Relaxed structures from a DFT study of CH2CCH adsorbed on Ir(211)

They can include metastable forms and reference structures, such as a clean host or a free molecule. Learned potentials proposed many of the starting structures, and made any amorphous part.

A slab (C3H3Ir72), relaxed in rev-vdW-DF2 with the first 36 atoms held:
78
Lattice="10.5678 0 0 -2.1136 10.3543 0 0 0 25" pbc="T T F"
Ir 9.511 0.863 6
Ir 7.397 2.589 6
Ir 5.284 4.314 6
Ir 3.17 6.04 6
Ir 1.057 7.766 6
Ir -1.057 9.492 6
Ir 3.523 0 6.788
Ir 1.409 1.726 6.788
Ir -0.705 3.451 6.788
Ir 7.75 5.177 6.788
Ir 5.636 6.903 6.788
Ir 3.523 8.629 6.788
Ir 5.988 0.863 7.575
Ir 3.875 2.589 7.575
Ir 1.761 4.314 7.575
Ir -0.352 6.04 7.575
Ir 8.102 7.766 7.575
Ir 5.988 9.492 7.575
Ir 0 0 8.363
Ir 8.454 1.726 8.363
Ir 6.341 3.451 8.363
Ir 4.227 5.177 8.363
Ir 2.114 6.903 8.363
Ir 0 8.629 8.363
Ir 2.466 0.863 9.151
Ir 0.352 2.589 9.151
Ir 8.806 4.314 9.151
Ir 6.693 6.04 9.151
Ir 4.579 7.766 9.151
Ir 2.466 9.492 9.151
Ir 7.045 0 9.938
Ir 4.932 1.726 9.938
Ir 2.818 3.451 9.938
Ir 0.705 5.177 9.938
Ir -1.409 6.903 9.938
Ir 7.045 8.629 9.938
Ir 9.502 0.841 10.708
Ir 7.381 2.565 10.712
Ir 5.269 4.298 10.719
Ir 3.154 6.025 10.713
Ir 1.038 7.741 10.72
Ir -1.067 9.472 10.714
Ir 1.395 1.705 11.453
Ir 9.826 3.407 11.465
Ir 7.712 5.131 11.47
Ir 5.616 6.887 11.455
Ir 3.498 8.608 11.464
Ir 1.391 10.327 11.46
Ir 5.982 0.87 12.245
Ir 8.109 7.771 12.249
Ir 3.883 2.597 12.256
Ir 1.769 4.322 12.255
Ir -0.352 6.045 12.257
Ir 5.988 9.505 12.252
Ir 10.563 0.004 13.125
Ir 4.239 5.175 13.121
Ir 2.128 6.905 13.135
Ir -0.002 8.635 13.136
Ir 8.494 1.747 13.245
Ir 6.371 3.473 13.281
Ir 2.44 0.832 13.772
Ir 0.374 2.583 13.781
Ir 8.852 4.365 13.793
Ir 6.677 6.067 13.789
Ir 4.567 7.735 13.788
Ir 2.448 9.476 13.792
Ir 2.741 3.385 14.495
Ir 0.68 5.124 14.503
Ir 9.106 6.873 14.504
Ir 6.992 8.563 14.494
Ir 4.879 10.282 14.495
Ir 4.801 1.662 14.57
C 7.743 1.752 15.182
C 6.611 2.663 15.165
H 8.429 1.749 16.042
C 5.63 2.879 16.18
H 5.142 3.853 16.253
H 5.714 2.318 17.118

A slab (C3H3Ir72), relaxed in rev-vdW-DF2 with the first 36 atoms held:
78
Lattice="10.5678 0 0 -2.1136 10.3543 0 0 0 25" pbc="T T F"
Ir 9.511 0.863 6
Ir 7.397 2.589 6
Ir 5.284 4.314 6
Ir 3.17 6.04 6
Ir 1.057 7.766 6
Ir -1.057 9.492 6
Ir 3.523 0 6.788
Ir 1.409 1.726 6.788
Ir -0.705 3.451 6.788
Ir 7.75 5.177 6.788
Ir 5.636 6.903 6.788
Ir 3.523 8.629 6.788
Ir 5.988 0.863 7.575
Ir 3.875 2.589 7.575
Ir 1.761 4.314 7.575
Ir -0.352 6.04 7.575
Ir 8.102 7.766 7.575
Ir 5.988 9.492 7.575
Ir 0 0 8.363
Ir 8.454 1.726 8.363
Ir 6.341 3.451 8.363
Ir 4.227 5.177 8.363
Ir 2.114 6.903 8.363
Ir 0 8.629 8.363
Ir 2.466 0.863 9.151
Ir 0.352 2.589 9.151
Ir 8.806 4.314 9.151
Ir 6.693 6.04 9.151
Ir 4.579 7.766 9.151
Ir 2.466 9.492 9.151
Ir 7.045 0 9.938
Ir 4.932 1.726 9.938
Ir 2.818 3.451 9.938
Ir 0.705 5.177 9.938
Ir -1.409 6.903 9.938
Ir 7.045 8.629 9.938
Ir 9.505 0.856 10.701
Ir 7.383 2.571 10.715
Ir 5.27 4.299 10.717
Ir 3.159 6.026 10.73
Ir 1.044 7.749 10.717
Ir -1.071 9.474 10.715
Ir 7.73 5.152 11.447
Ir 1.388 10.33 11.447
Ir 1.389 1.698 11.458
Ir 9.84 3.426 11.458
Ir 5.606 6.875 11.47
Ir 3.502 8.594 11.47
Ir 5.99 0.866 12.247
Ir 1.759 4.312 12.243
Ir 8.104 7.768 12.247
Ir 5.996 9.501 12.246
Ir 3.872 2.608 12.254
Ir -0.333 6.041 12.254
Ir 8.447 1.722 13.145
Ir 6.317 3.459 13.128
Ir 0.012 8.607 13.128
Ir 8.452 10.346 13.145
Ir 4.217 5.19 13.28
Ir 2.128 6.896 13.279
Ir 2.443 0.808 13.777
Ir 0.309 2.535 13.76
Ir 8.757 4.281 13.777
Ir 6.724 6.02 13.779
Ir 4.63 7.829 13.84
Ir 2.439 9.518 13.779
Ir 6.992 -0.001 14.501
Ir 4.857 1.662 14.492
Ir 2.731 3.323 14.54
Ir 0.596 5.066 14.54
Ir 9.111 6.817 14.492
Ir 7.055 8.577 14.501
C 3.167 6.036 14.953
C 2.354 5.04 15.621
C 3.984 7.037 15.672
H 4.799 6.599 16.266
H 3.392 7.749 16.267
H 2.341 5.022 16.723

A slab (C3H3Ir72), relaxed in rev-vdW-DF2 with the first 36 atoms held:
78
Lattice="10.5678 0 0 -2.1136 10.3543 0 0 0 25" pbc="T T F"
Ir 9.511 0.863 6
Ir 7.397 2.589 6
Ir 5.284 4.314 6
Ir 3.17 6.04 6
Ir 1.057 7.766 6
Ir -1.057 9.492 6
Ir 3.523 0 6.788
Ir 1.409 1.726 6.788
Ir -0.705 3.451 6.788
Ir 7.75 5.177 6.788
Ir 5.636 6.903 6.788
Ir 3.523 8.629 6.788
Ir 5.988 0.863 7.575
Ir 3.875 2.589 7.575
Ir 1.761 4.314 7.575
Ir -0.352 6.04 7.575
Ir 8.102 7.766 7.575
Ir 5.988 9.492 7.575
Ir 0 0 8.363
Ir 8.454 1.726 8.363
Ir 6.341 3.451 8.363
Ir 4.227 5.177 8.363
Ir 2.114 6.903 8.363
Ir 0 8.629 8.363
Ir 2.466 0.863 9.151
Ir 0.352 2.589 9.151
Ir 8.806 4.314 9.151
Ir 6.693 6.04 9.151
Ir 4.579 7.766 9.151
Ir 2.466 9.492 9.151
Ir 7.045 0 9.938
Ir 4.932 1.726 9.938
Ir 2.818 3.451 9.938
Ir 0.705 5.177 9.938
Ir -1.409 6.903 9.938
Ir 7.045 8.629 9.938
Ir 9.499 0.842 10.721
Ir 7.386 2.569 10.721
Ir 5.277 4.299 10.718
Ir 3.158 6.02 10.71
Ir 1.044 7.747 10.717
Ir -1.069 9.474 10.719
Ir 3.502 8.607 11.445
Ir 1.405 1.687 11.495
Ir 9.851 3.422 11.455
Ir 7.738 5.154 11.454
Ir 5.614 6.873 11.457
Ir 1.381 10.337 11.48
Ir 1.762 4.313 12.231
Ir 5.977 0.885 12.274
Ir 3.878 2.597 12.268
Ir -0.342 6.042 12.258
Ir 8.106 7.771 12.257
Ir 5.986 9.503 12.258
Ir 8.459 1.733 13.146
Ir 6.347 3.457 13.133
Ir 4.226 5.17 13.145
Ir 2.122 6.889 13.135
Ir 0.001 8.606 13.124
Ir 8.444 10.351 13.142
Ir 2.493 9.422 13.75
Ir 0.339 2.591 13.778
Ir 8.806 4.304 13.779
Ir 6.69 6.027 13.777
Ir 4.578 7.742 13.775
Ir 2.411 0.81 13.894
Ir 0.656 5.115 14.494
Ir 9.102 6.827 14.5
Ir 6.986 8.559 14.5
Ir 4.886 10.267 14.503
Ir 4.928 1.599 14.593
Ir 2.778 3.509 14.569
C 3.397 1.244 15.893
C 2.439 0.219 16.036
C 3.624 2.599 16.126
H 0.642 9.53 16.078
H 1.519 0.459 16.581
H 3.976 3.047 17.061

A slab (C3H3Ir72), relaxed in rev-vdW-DF2 with the first 36 atoms held:
78
Lattice="10.5678 0 0 -2.1136 10.3543 0 0 0 25" pbc="T T F"
Ir 9.511 0.863 6
Ir 7.397 2.589 6
Ir 5.284 4.314 6
Ir 3.17 6.04 6
Ir 1.057 7.766 6
Ir -1.057 9.492 6
Ir 3.523 0 6.788
Ir 1.409 1.726 6.788
Ir -0.705 3.451 6.788
Ir 7.75 5.177 6.788
Ir 5.636 6.903 6.788
Ir 3.523 8.629 6.788
Ir 5.988 0.863 7.575
Ir 3.875 2.589 7.575
Ir 1.761 4.314 7.575
Ir -0.352 6.04 7.575
Ir 8.102 7.766 7.575
Ir 5.988 9.492 7.575
Ir 0 0 8.363
Ir 8.454 1.726 8.363
Ir 6.341 3.451 8.363
Ir 4.227 5.177 8.363
Ir 2.114 6.903 8.363
Ir 0 8.629 8.363
Ir 2.466 0.863 9.151
Ir 0.352 2.589 9.151
Ir 8.806 4.314 9.151
Ir 6.693 6.04 9.151
Ir 4.579 7.766 9.151
Ir 2.466 9.492 9.151
Ir 7.045 0 9.938
Ir 4.932 1.726 9.938
Ir 2.818 3.451 9.938
Ir 0.705 5.177 9.938
Ir -1.409 6.903 9.938
Ir 7.045 8.629 9.938
Ir 9.49 0.845 10.718
Ir 7.379 2.567 10.719
Ir 5.273 4.298 10.712
Ir 3.149 6.024 10.718
Ir 1.042 7.743 10.716
Ir -1.077 9.479 10.71
Ir 5.615 6.879 11.449
Ir 1.383 1.709 11.455
Ir 9.84 3.43 11.463
Ir 7.738 5.157 11.461
Ir 3.485 8.583 11.477
Ir 1.387 10.325 11.454
Ir 3.882 2.6 12.248
Ir 5.992 0.868 12.255
Ir 1.768 4.325 12.255
Ir -0.345 6.042 12.26
Ir 8.123 7.76 12.268
Ir 5.999 9.494 12.266
Ir 8.456 1.741 13.148
Ir 4.221 5.187 13.125
Ir -0.002 8.654 13.09
Ir 8.453 10.343 13.128
Ir 6.333 3.465 13.156
Ir 2.12 6.936 13.329
Ir 2.453 0.859 13.775
Ir 0.337 2.553 13.778
Ir 8.768 4.293 13.778
Ir 6.673 6.022 13.766
Ir 4.61 7.756 13.783
Ir 2.463 9.535 13.786
Ir 4.873 1.679 14.5
Ir 2.762 3.359 14.494
Ir 6.987 8.564 14.503
Ir 4.889 10.296 14.502
Ir 0.672 5.007 14.57
Ir 9.108 6.939 14.584
C 1.608 6.806 15.312
C 0.263 6.76 15.703
H 2.402 6.846 16.067
C -0.756 7.124 16.622
H -0.733 8.134 17.045
H -1.237 6.363 17.242
